Relaxed structures from a DFT study of the gas-phase reaction Hf(CH3O)(MeCp)2(CH3) + SiH3NHSiH3 → Hf(N(SiH3)2)(CH3O)(MeCp)2 + CH4; second reactant: a molecular model of an imide bridge, surface modeled: silicon nitride

They can include metastable forms and fragments. Learned potentials proposed many of the starting structures.

A free molecule (13 C, 23 H, 1 Hf, 1 N, 1 O and 2 Si atoms, singlet), relaxed in ωB97X-D3(BJ):
41
pbc="F F F"
Hf 0.25 0.315 0.421
C -1.507 1.767 -2.411
H -1.092 0.968 -3.042
H -2.506 1.46 -2.075
H -1.628 2.665 -3.038
C -0.607 2.075 -1.251
C -1.016 2.458 0.057
H -2.049 2.533 0.398
C 0.144 2.795 0.806
H 0.159 3.154 1.834
C 1.272 2.563 -0.011
H 2.315 2.693 0.28
C 0.805 2.115 -1.278
H 1.425 1.837 -2.131
C 0.15 -2.992 1.591
H -0.673 -3.234 0.904
H 0.121 -3.71 2.427
H 1.097 -3.135 1.05
C 0.031 -1.581 2.093
C 1.088 -0.758 2.546
H 2.142 -1.035 2.554
C 0.56 0.507 2.905
H 1.131 1.351 3.292
C -0.846 0.463 2.703
H -1.552 1.27 2.895
C -1.167 -0.819 2.202
H -2.166 -1.176 1.954
C 3.191 -0.312 -0.808
H 4.005 -0.536 -0.094
H 3.262 -1.032 -1.643
H 3.366 0.702 -1.217
O 1.951 -0.41 -0.187
Si -2.549 -1.114 -0.815
H -2.961 -2.348 -0.079
H -3.173 0.029 -0.084
H -3.184 -1.183 -2.16
N -0.863 -0.909 -0.894
Si 0.063 -1.673 -2.113
H 0.871 -0.702 -2.907
H 1.001 -2.708 -1.602
H -0.858 -2.354 -3.073

The reactants' complex (14 C, 27 H, 1 Hf, 1 N, 1 O and 2 Si atoms, singlet), relaxed in ωB97X-D3(BJ):
46
pbc="F F F"
Hf 0.755 0.632 0.619
C 0.977 -1.553 1.18
H 1.641 -1.711 2.048
H 1.401 -2.141 0.347
H 0.005 -2.004 1.44
C 2.634 -0.502 -2.128
H 2.302 0.011 -3.041
H 1.924 -1.32 -1.925
H 3.616 -0.956 -2.332
C 2.72 0.458 -0.972
C 2.309 1.817 -0.96
H 1.872 2.354 -1.802
C 2.546 2.351 0.331
H 2.344 3.373 0.649
C 3.106 1.321 1.129
H 3.415 1.406 2.171
C 3.215 0.16 0.323
H 3.608 -0.804 0.642
C -2.475 2.079 0.373
H -2.092 2.771 -0.391
H -3.331 2.562 0.871
H -2.845 1.18 -0.139
C -1.413 1.732 1.376
C -1.295 0.517 2.089
H -1.948 -0.348 1.977
C -0.177 0.613 2.968
H 0.167 -0.166 3.647
C 0.41 1.88 2.784
H 1.284 2.267 3.307
C -0.331 2.562 1.774
H -0.144 3.572 1.409
C -0.635 0.521 -2.341
H 0.097 1.184 -2.838
H -1.64 0.961 -2.476
H -0.622 -0.453 -2.862
O -0.344 0.358 -0.987
Si -3.592 -1.814 -0.719
H -4.342 -3.056 -1.037
H -4.043 -1.32 0.615
H -3.952 -0.753 -1.702
N -1.916 -2.17 -0.764
H -1.295 -1.371 -0.655
Si -1.15 -3.699 -0.943
H 0.12 -3.532 -1.7
H -0.824 -4.371 0.344
H -2.062 -4.597 -1.701
